Relaxed structures from a DFT study of Ru(EtCp)2 adsorbed on Ru(10-15)

They can include metastable forms and reference structures, such as a clean host or a free molecule. Learned potentials proposed many of the starting structures, and made any amorphous part.

A slab (C14H18Ru101), relaxed in rev-vdW-DF2 with the first 50 atoms held:
133
Lattice="14.2115 0 0 -6.4626 11.9131 0 0 0 25" pbc="T T F"
Ru 7.378 0.919 6
Ru 6.086 3.301 6
Ru 4.793 5.684 6
Ru 3.501 8.067 6
Ru 2.208 10.449 6
Ru 0.273 0.148 6.134
Ru -1.02 2.53 6.134
Ru -2.312 4.913 6.134
Ru -3.605 7.296 6.134
Ru -4.897 9.678 6.134
Ru 4.793 1.058 6.803
Ru 3.501 3.441 6.803
Ru 2.208 5.824 6.803
Ru 0.916 8.206 6.803
Ru -0.377 10.589 6.803
Ru 11.899 0.287 6.937
Ru 10.607 2.67 6.937
Ru 9.314 5.053 6.937
Ru 8.022 7.435 6.937
Ru 6.729 9.818 6.937
Ru 2.208 1.198 7.607
Ru 0.916 3.581 7.607
Ru -0.377 5.963 7.607
Ru -1.669 8.346 7.607
Ru -2.962 10.729 7.607
Ru 9.314 0.427 7.741
Ru 8.022 2.81 7.741
Ru 6.729 5.192 7.741
Ru 5.437 7.575 7.741
Ru 4.144 9.957 7.741
Ru -0.377 1.338 8.411
Ru -1.669 3.72 8.411
Ru -2.962 6.103 8.411
Ru -4.254 8.485 8.411
Ru -5.547 10.868 8.411
Ru 6.729 0.567 8.544
Ru 5.437 2.949 8.544
Ru 4.144 5.332 8.544
Ru 2.852 7.714 8.544
Ru 1.559 10.097 8.544
Ru 11.25 1.477 9.214
Ru 9.957 3.86 9.214
Ru 8.665 6.242 9.214
Ru 7.372 8.625 9.214
Ru 6.08 11.008 9.214
Ru 4.144 0.706 9.348
Ru 2.852 3.089 9.348
Ru 1.559 5.471 9.348
Ru 0.267 7.854 9.348
Ru -1.026 10.237 9.348
Ru 8.673 1.619 10.012
Ru 7.375 4.003 10.015
Ru 6.093 6.392 10.007
Ru 4.796 8.767 10.014
Ru 3.494 11.141 10.03
Ru 1.558 0.846 10.106
Ru 0.276 3.228 10.122
Ru -1.019 5.611 10.122
Ru -2.316 8.001 10.131
Ru -3.608 10.375 10.125
Ru 6.074 1.753 10.782
Ru 4.789 4.138 10.79
Ru 3.492 6.525 10.791
Ru 2.192 8.9 10.803
Ru 0.89 11.281 10.82
Ru 13.167 0.974 10.921
Ru 11.872 3.355 10.928
Ru 10.586 5.739 10.928
Ru 9.308 8.129 10.937
Ru 8.006 10.52 10.931
Ru 3.47 1.884 11.619
Ru 2.172 4.264 11.646
Ru 0.895 6.636 11.629
Ru -1.7 11.429 11.585
Ru 10.57 1.109 11.748
Ru 9.28 3.492 11.745
Ru -0.384 9.026 11.665
Ru 7.997 5.878 11.752
Ru 6.725 8.267 11.771
Ru 5.412 10.644 11.758
Ru 0.86 2.019 12.326
Ru -0.423 4.38 12.324
Ru -1.715 6.775 12.345
Ru -2.975 9.157 12.395
Ru -4.262 11.566 12.43
Ru 8.015 1.264 12.471
Ru 6.67 3.597 12.477
Ru 5.387 6.004 12.467
Ru 4.1 8.389 12.473
Ru 2.753 10.772 12.5
Ru 12.585 2.19 13.077
Ru 11.298 4.562 13.073
Ru 9.945 6.929 13.091
Ru 8.65 9.329 13.079
Ru 7.336 11.737 13.081
Ru 4.184 3.831 13.216
Ru 2.919 6.177 13.214
Ru 5.441 1.404 13.263
Ru 1.617 8.566 13.276
Ru 0.226 10.907 13.302
Ru -0.992 8.642 14.231
C -3.559 10.78 14.4
C 2.771 0.309 14.474
H 0.154 5.783 14.689
C 4.079 0.924 14.813
C -2.135 10.427 14.806
C -1.37 11.747 14.85
H 1.867 0.774 14.881
H -4.343 10.166 14.894
H -2.418 5.149 15.188
C -0.144 6.686 15.22
H 10.112 7.148 15.247
H 1.813 7.835 15.369
H 3.422 2.847 15.524
C 0.71 7.819 15.475
H -0.613 11.817 15.649
C 4.073 2.014 15.873
C -1.395 6.883 15.885
H -2.247 10.151 15.866
H 5.087 2.433 15.985
C -2.495 5.88 16.03
H 9.546 5.678 16.12
C 10.312 6.463 16.111
C -0.059 8.75 16.259
C -1.333 8.152 16.509
H 0.307 9.69 16.663
H -2.296 5.274 16.935
H 10.174 7.093 17.004
H -2.135 8.593 17.096
H 2.541 1.141 17.173
C 3.571 1.521 17.239
H 4.21 0.707 17.616
H 3.587 2.335 17.978

A slab (C14H18Ru101), relaxed in rev-vdW-DF2 with the first 50 atoms held:
133
Lattice="14.2115 0 0 -6.4626 11.9131 0 0 0 25" pbc="T T F"
Ru 7.378 0.919 6
Ru 6.086 3.301 6
Ru 4.793 5.684 6
Ru 3.501 8.067 6
Ru 2.208 10.449 6
Ru 0.273 0.148 6.134
Ru -1.02 2.53 6.134
Ru -2.312 4.913 6.134
Ru -3.605 7.296 6.134
Ru -4.897 9.678 6.134
Ru 4.793 1.058 6.803
Ru 3.501 3.441 6.803
Ru 2.208 5.824 6.803
Ru 0.916 8.206 6.803
Ru -0.377 10.589 6.803
Ru 11.899 0.287 6.937
Ru 10.607 2.67 6.937
Ru 9.314 5.053 6.937
Ru 8.022 7.435 6.937
Ru 6.729 9.818 6.937
Ru 2.208 1.198 7.607
Ru 0.916 3.581 7.607
Ru -0.377 5.963 7.607
Ru -1.669 8.346 7.607
Ru -2.962 10.729 7.607
Ru 9.314 0.427 7.741
Ru 8.022 2.81 7.741
Ru 6.729 5.192 7.741
Ru 5.437 7.575 7.741
Ru 4.144 9.957 7.741
Ru -0.377 1.338 8.411
Ru -1.669 3.72 8.411
Ru -2.962 6.103 8.411
Ru -4.254 8.485 8.411
Ru -5.547 10.868 8.411
Ru 6.729 0.567 8.544
Ru 5.437 2.949 8.544
Ru 4.144 5.332 8.544
Ru 2.852 7.714 8.544
Ru 1.559 10.097 8.544
Ru 11.25 1.477 9.214
Ru 9.957 3.86 9.214
Ru 8.665 6.242 9.214
Ru 7.372 8.625 9.214
Ru 6.08 11.008 9.214
Ru 4.144 0.706 9.348
Ru 2.852 3.089 9.348
Ru 1.559 5.471 9.348
Ru 0.267 7.854 9.348
Ru -1.026 10.237 9.348
Ru 8.675 1.627 10.017
Ru 7.379 3.998 10.005
Ru 6.08 6.384 9.999
Ru 4.79 8.771 10.008
Ru 3.503 11.156 10.01
Ru 1.572 0.848 10.124
Ru 0.279 3.232 10.12
Ru -1.018 5.612 10.105
Ru -2.3 7.996 10.137
Ru -3.604 10.378 10.131
Ru 6.08 1.757 10.797
Ru 4.787 4.142 10.797
Ru 3.496 6.521 10.794
Ru 2.205 8.905 10.794
Ru 0.911 11.293 10.795
Ru 13.171 0.982 10.95
Ru 11.873 3.354 10.923
Ru 9.3 8.134 10.919
Ru 8.013 10.51 10.944
Ru 10.591 5.747 10.955
Ru 3.473 1.888 11.649
Ru 0.884 6.652 11.645
Ru -0.394 9.038 11.644
Ru 10.584 1.114 11.744
Ru 2.18 4.27 11.653
Ru 7.984 5.873 11.723
Ru 6.698 8.271 11.698
Ru 5.413 10.648 11.725
Ru -1.701 11.408 11.657
Ru 9.308 3.506 11.751
Ru 0.867 2.018 12.335
Ru -0.414 4.393 12.319
Ru -1.645 6.81 12.34
Ru -2.966 9.158 12.345
Ru -4.284 11.576 12.336
Ru 7.966 1.241 12.477
Ru 6.674 3.622 12.472
Ru 5.38 5.995 12.467
Ru 4.084 8.389 12.468
Ru 2.804 10.775 12.472
Ru 12.575 2.231 13.088
Ru 11.288 4.558 13.125
Ru 8.711 9.347 13.142
Ru 7.41 11.754 13.107
Ru 5.482 1.426 13.234
Ru 4.192 3.816 13.235
Ru 2.904 6.205 13.233
Ru 9.906 6.954 13.18
Ru 1.616 8.586 13.233
Ru 0.316 10.965 13.236
H 6.384 8.097 14.548
C 7.459 8.232 14.681
H 0.303 5.406 14.755
Ru -2.445 6.624 14.816
C 8.405 7.121 14.779
H 8.063 6.106 14.995
H 6.306 10.643 15.114
H 7.863 11.599 15.14
H 0.103 8.07 15.238
C 8.061 9.435 15.199
C 9.673 7.669 15.297
C -4.749 9.156 15.305
H -1.14 3.231 15.437
C -0.421 5.878 15.421
C 7.32 10.688 15.556
C -0.506 7.283 15.69
H -4.006 9.864 15.672
H 10.572 3.516 15.796
C -1.399 5.189 16.219
H 10.02 7.196 16.232
C -1.545 3.704 16.357
C 11.244 3.213 16.617
H 11.218 2.115 16.682
C -1.536 7.479 16.655
C -2.084 6.192 16.977
H -1.858 8.436 17.06
C 7.206 10.945 17.066
H -0.877 3.376 17.177
H 6.643 11.87 17.257
H 8.2 11.042 17.524
H 10.838 3.614 17.558
H 6.679 10.111 17.552
H -2.895 6.002 17.678

A slab (C14H18Ru101), relaxed in rev-vdW-DF2 with the first 50 atoms held:
133
Lattice="14.2115 0 0 -6.4626 11.9131 0 0 0 25" pbc="T T F"
Ru 7.378 0.919 6
Ru 6.086 3.301 6
Ru 4.793 5.684 6
Ru 3.501 8.067 6
Ru 2.208 10.449 6
Ru 0.273 0.148 6.134
Ru -1.02 2.53 6.134
Ru -2.312 4.913 6.134
Ru -3.605 7.296 6.134
Ru -4.897 9.678 6.134
Ru 4.793 1.058 6.803
Ru 3.501 3.441 6.803
Ru 2.208 5.824 6.803
Ru 0.916 8.206 6.803
Ru -0.377 10.589 6.803
Ru 11.899 0.287 6.937
Ru 10.607 2.67 6.937
Ru 9.314 5.053 6.937
Ru 8.022 7.435 6.937
Ru 6.729 9.818 6.937
Ru 2.208 1.198 7.607
Ru 0.916 3.581 7.607
Ru -0.377 5.963 7.607
Ru -1.669 8.346 7.607
Ru -2.962 10.729 7.607
Ru 9.314 0.427 7.741
Ru 8.022 2.81 7.741
Ru 6.729 5.192 7.741
Ru 5.437 7.575 7.741
Ru 4.144 9.957 7.741
Ru -0.377 1.338 8.411
Ru -1.669 3.72 8.411
Ru -2.962 6.103 8.411
Ru -4.254 8.485 8.411
Ru -5.547 10.868 8.411
Ru 6.729 0.567 8.544
Ru 5.437 2.949 8.544
Ru 4.144 5.332 8.544
Ru 2.852 7.714 8.544
Ru 1.559 10.097 8.544
Ru 11.25 1.477 9.214
Ru 9.957 3.86 9.214
Ru 8.665 6.242 9.214
Ru 7.372 8.625 9.214
Ru 6.08 11.008 9.214
Ru 4.144 0.706 9.348
Ru 2.852 3.089 9.348
Ru 1.559 5.471 9.348
Ru 0.267 7.854 9.348
Ru -1.026 10.237 9.348
Ru 8.669 1.623 10.008
Ru 7.38 4.007 10.01
Ru 6.089 6.392 10.016
Ru 4.794 8.764 10.005
Ru 3.495 11.15 10.001
Ru 1.576 0.848 10.137
Ru 0.274 3.229 10.129
Ru -1.013 5.613 10.124
Ru -2.306 7.997 10.12
Ru -3.604 10.378 10.105
Ru 6.082 1.758 10.794
Ru 4.788 4.144 10.796
Ru 3.495 6.523 10.797
Ru 2.202 8.908 10.797
Ru 0.911 11.287 10.795
Ru 13.177 0.992 10.922
Ru 11.892 3.357 10.943
Ru 10.584 5.747 10.944
Ru 9.289 8.119 10.92
Ru 8.007 10.512 10.951
Ru 3.482 1.889 11.645
Ru -1.7 11.418 11.645
Ru 10.578 1.125 11.703
Ru 9.291 3.503 11.729
Ru 2.177 4.262 11.656
Ru 7.997 5.88 11.744
Ru 0.886 6.653 11.652
Ru -0.406 9.034 11.654
Ru 5.399 10.64 11.721
Ru 6.721 8.271 11.751
Ru 0.914 2.014 12.344
Ru -0.409 4.43 12.335
Ru -1.72 6.779 12.336
Ru -3 9.159 12.319
Ru -4.235 11.571 12.341
Ru 7.964 1.241 12.468
Ru 6.681 3.628 12.471
Ru 5.381 6.008 12.476
Ru 4.09 8.388 12.472
Ru 2.796 10.764 12.469
Ru 11.267 4.598 13.09
Ru 9.988 6.99 13.086
Ru 8.698 9.316 13.124
Ru 5.494 1.439 13.233
Ru 12.599 2.213 13.165
Ru 4.194 3.817 13.236
Ru 2.897 6.192 13.235
Ru 1.608 8.582 13.236
Ru 0.319 10.971 13.233
Ru 7.326 11.72 13.17
H 10.286 1.105 14.651
C 11.371 1.184 14.741
H -2.256 10.191 14.742
C 12.26 0.024 14.769
Ru -5.028 11.353 14.818
H 5.406 10.93 14.932
H 10.75 4.087 15.009
H 3.951 0.935 15.236
C 13.57 0.476 15.277
C -0.77 1.968 15.321
C 12.062 2.337 15.271
H -3.642 7.983 15.423
C -2.988 10.645 15.412
H -1.06 4.926 15.626
C 3.361 0.134 15.688
H 0.03 2.625 15.66
C 11.426 3.598 15.786
H 8.064 8.208 15.786
C -3.946 9.932 16.212
H 7.426 11.87 16.201
C -4.058 8.444 16.344
C -1.817 4.624 16.366
H 10.673 3.313 16.546
C 8.743 7.918 16.605
C 2.334 0.303 16.66
H -2.357 5.531 16.673
H 8.743 6.82 16.667
C -4.65 10.916 16.977
H 1.993 1.25 17.073
H -1.301 4.216 17.248
H -3.382 8.129 17.163
H 8.329 8.308 17.547
H -5.454 10.707 17.681

A slab (C14H18Ru101), relaxed in rev-vdW-DF2 with the first 50 atoms held:
133
Lattice="14.2115 0 0 -6.4626 11.9131 0 0 0 25" pbc="T T F"
Ru 7.378 0.919 6
Ru 6.086 3.301 6
Ru 4.793 5.684 6
Ru 3.501 8.067 6
Ru 2.208 10.449 6
Ru 0.273 0.148 6.134
Ru -1.02 2.53 6.134
Ru -2.312 4.913 6.134
Ru -3.605 7.296 6.134
Ru -4.897 9.678 6.134
Ru 4.793 1.058 6.803
Ru 3.501 3.441 6.803
Ru 2.208 5.824 6.803
Ru 0.916 8.206 6.803
Ru -0.377 10.589 6.803
Ru 11.899 0.287 6.937
Ru 10.607 2.67 6.937
Ru 9.314 5.053 6.937
Ru 8.022 7.435 6.937
Ru 6.729 9.818 6.937
Ru 2.208 1.198 7.607
Ru 0.916 3.581 7.607
Ru -0.377 5.963 7.607
Ru -1.669 8.346 7.607
Ru -2.962 10.729 7.607
Ru 9.314 0.427 7.741
Ru 8.022 2.81 7.741
Ru 6.729 5.192 7.741
Ru 5.437 7.575 7.741
Ru 4.144 9.957 7.741
Ru -0.377 1.338 8.411
Ru -1.669 3.72 8.411
Ru -2.962 6.103 8.411
Ru -4.254 8.485 8.411
Ru -5.547 10.868 8.411
Ru 6.729 0.567 8.544
Ru 5.437 2.949 8.544
Ru 4.144 5.332 8.544
Ru 2.852 7.714 8.544
Ru 1.559 10.097 8.544
Ru 11.25 1.477 9.214
Ru 9.957 3.86 9.214
Ru 8.665 6.242 9.214
Ru 7.372 8.625 9.214
Ru 6.08 11.008 9.214
Ru 4.144 0.706 9.348
Ru 2.852 3.089 9.348
Ru 1.559 5.471 9.348
Ru 0.267 7.854 9.348
Ru -1.026 10.237 9.348
Ru 8.674 1.62 10.01
Ru 7.382 4.002 10.011
Ru 6.082 6.387 10.005
Ru 4.795 8.769 10.009
Ru 3.506 11.152 10.014
Ru 1.571 0.845 10.112
Ru 0.281 3.232 10.118
Ru -1.017 5.62 10.123
Ru -2.314 7.996 10.123
Ru -3.605 10.382 10.136
Ru 6.079 1.76 10.798
Ru 4.784 4.141 10.797
Ru 3.497 6.523 10.799
Ru 2.202 8.904 10.798
Ru 0.907 11.286 10.801
Ru 13.156 0.981 10.912
Ru 11.874 3.358 10.939
Ru 9.301 8.12 10.924
Ru 7.997 10.52 10.918
Ru 10.577 5.747 10.959
Ru 3.475 1.887 11.648
Ru 0.893 6.647 11.649
Ru -1.7 11.416 11.645
Ru 10.581 1.116 11.746
Ru 9.297 3.492 11.726
Ru 2.184 4.265 11.652
Ru 7.994 5.874 11.706
Ru 6.703 8.27 11.724
Ru -0.404 9.029 11.652
Ru 5.425 10.65 11.75
Ru 0.866 2.019 12.318
Ru -0.425 4.39 12.334
Ru -1.687 6.767 12.326
Ru -2.977 9.193 12.328
Ru -4.296 11.546 12.369
Ru 7.969 1.239 12.473
Ru 6.675 3.625 12.472
Ru 5.381 6.011 12.472
Ru 4.093 8.389 12.475
Ru 2.799 10.769 12.475
Ru 12.589 2.188 13.076
Ru 11.333 4.557 13.089
Ru 7.39 11.723 13.11
Ru 5.486 1.437 13.233
Ru 4.198 3.82 13.234
Ru 2.901 6.2 13.236
Ru 9.987 6.927 13.206
Ru 1.606 8.578 13.235
Ru 8.733 9.355 13.162
Ru 0.316 10.962 13.236
H 7.482 4.843 14.684
H 2.199 1.986 14.81
H 7.25 7.643 14.919
C 8.336 7.537 14.957
Ru -5.098 11.062 15.01
C 8.999 6.276 15.141
C 9.279 8.652 15.112
H 4.597 0.984 15.228
H 9.019 4.141 15.189
C -3.618 7.956 15.165
C 10.398 6.553 15.341
H -2.665 8.467 15.29
H -1.675 10.419 15.261
C 8.319 4.968 15.4
C 1.912 1.218 15.529
H -0.319 1.49 15.702
H -3.059 5.828 15.655
C 0.58 0.958 16.003
H 9.005 9.394 15.953
C 2.833 0.355 16.223
C 4.326 0.42 16.154
C -1.415 10.991 16.168
H -0.323 11.137 16.186
C 7.781 4.872 16.833
H 4.686 1.055 16.986
H 7.289 3.9 16.987
H 7.042 5.662 17.03
H -1.683 10.386 17.049
C -5.802 11.82 16.965
C -4.417 11.454 17.095
H 7.574 11.38 17.503
H 8.591 4.969 17.572
H -4.032 10.671 17.747

A slab (C14H18Ru101), relaxed in rev-vdW-DF2 with the first 50 atoms held:
133
Lattice="14.2115 0 0 -6.4626 11.9131 0 0 0 25" pbc="T T F"
Ru 7.378 0.919 6
Ru 6.086 3.301 6
Ru 4.793 5.684 6
Ru 3.501 8.067 6
Ru 2.208 10.449 6
Ru 0.273 0.148 6.134
Ru -1.02 2.53 6.134
Ru -2.312 4.913 6.134
Ru -3.605 7.296 6.134
Ru -4.897 9.678 6.134
Ru 4.793 1.058 6.803
Ru 3.501 3.441 6.803
Ru 2.208 5.824 6.803
Ru 0.916 8.206 6.803
Ru -0.377 10.589 6.803
Ru 11.899 0.287 6.937
Ru 10.607 2.67 6.937
Ru 9.314 5.053 6.937
Ru 8.022 7.435 6.937
Ru 6.729 9.818 6.937
Ru 2.208 1.198 7.607
Ru 0.916 3.581 7.607
Ru -0.377 5.963 7.607
Ru -1.669 8.346 7.607
Ru -2.962 10.729 7.607
Ru 9.314 0.427 7.741
Ru 8.022 2.81 7.741
Ru 6.729 5.192 7.741
Ru 5.437 7.575 7.741
Ru 4.144 9.957 7.741
Ru -0.377 1.338 8.411
Ru -1.669 3.72 8.411
Ru -2.962 6.103 8.411
Ru -4.254 8.485 8.411
Ru -5.547 10.868 8.411
Ru 6.729 0.567 8.544
Ru 5.437 2.949 8.544
Ru 4.144 5.332 8.544
Ru 2.852 7.714 8.544
Ru 1.559 10.097 8.544
Ru 11.25 1.477 9.214
Ru 9.957 3.86 9.214
Ru 8.665 6.242 9.214
Ru 7.372 8.625 9.214
Ru 6.08 11.008 9.214
Ru 4.144 0.706 9.348
Ru 2.852 3.089 9.348
Ru 1.559 5.471 9.348
Ru 0.267 7.854 9.348
Ru -1.026 10.237 9.348
Ru 8.692 1.618 10.024
Ru 7.376 4.002 10.005
Ru 6.091 6.385 10.01
Ru 4.787 8.761 10.018
Ru 3.505 11.165 10.022
Ru 1.565 0.843 10.118
Ru 0.276 3.229 10.115
Ru -1.013 5.62 10.108
Ru -2.303 8.001 10.111
Ru -3.603 10.379 10.114
Ru 6.064 1.765 10.795
Ru 4.785 4.138 10.797
Ru 3.491 6.529 10.798
Ru 2.196 8.897 10.809
Ru 0.898 11.29 10.799
Ru 10.587 5.743 10.931
Ru 9.296 8.133 10.934
Ru 8.005 10.519 10.934
Ru 13.176 0.966 10.966
Ru 11.888 3.36 10.951
Ru 3.47 1.884 11.639
Ru 2.183 4.277 11.643
Ru 0.894 6.665 11.642
Ru -0.397 9.036 11.64
Ru -1.71 11.411 11.647
Ru 9.291 3.531 11.71
Ru 8.005 5.87 11.728
Ru 6.719 8.237 11.739
Ru 5.415 10.612 11.737
Ru 10.563 1.153 11.906
Ru 0.909 2.029 12.338
Ru -0.392 4.424 12.329
Ru -1.711 6.782 12.326
Ru -2.991 9.168 12.332
Ru -4.288 11.54 12.334
Ru 7.903 1.264 12.472
Ru 6.656 3.641 12.47
Ru 5.382 5.992 12.472
Ru 4.104 8.386 12.518
Ru 2.765 10.766 12.518
Ru 12.707 2.313 13.132
Ru 11.312 4.633 13.089
Ru 10.03 6.961 13.075
Ru 8.717 9.353 13.077
Ru 5.438 1.431 13.233
Ru 4.175 3.81 13.233
Ru 2.887 6.189 13.241
Ru 1.583 8.56 13.248
Ru 0.254 10.956 13.235
Ru 7.359 11.695 13.159
C 10.595 0.067 13.867
Ru 6.234 9.232 14.178
H 3.239 11.337 14.258
C 5.465 11.421 14.297
C 10.519 1.438 14.354
H 8.352 1.872 14.355
H 6.45 6.244 14.717
C 12.662 0.618 14.941
C 9.289 2.066 14.946
H 9.377 3.167 14.938
C 11.802 1.787 14.959
H 8.737 7.655 14.977
H 5.197 10.569 15.012
C 6.525 7.235 15.172
C 7.737 8.006 15.279
H 3.803 6.722 15.383
H 2.918 9.07 15.636
H 13.451 0.474 15.685
H 11.882 2.573 15.715
C 5.491 7.905 15.908
C 7.457 9.165 16.076
C 4.131 7.37 16.229
H 8.862 0.444 16.343
C 9.013 1.536 16.359
C 6.083 9.095 16.45
H 8.175 9.925 16.374
C 3.068 8.422 16.52
H 8.101 1.996 16.767
H 2.106 7.946 16.757
H 9.848 1.759 17.039
H 4.233 6.686 17.093
H 5.56 9.836 17.053
H 3.342 9.062 17.374
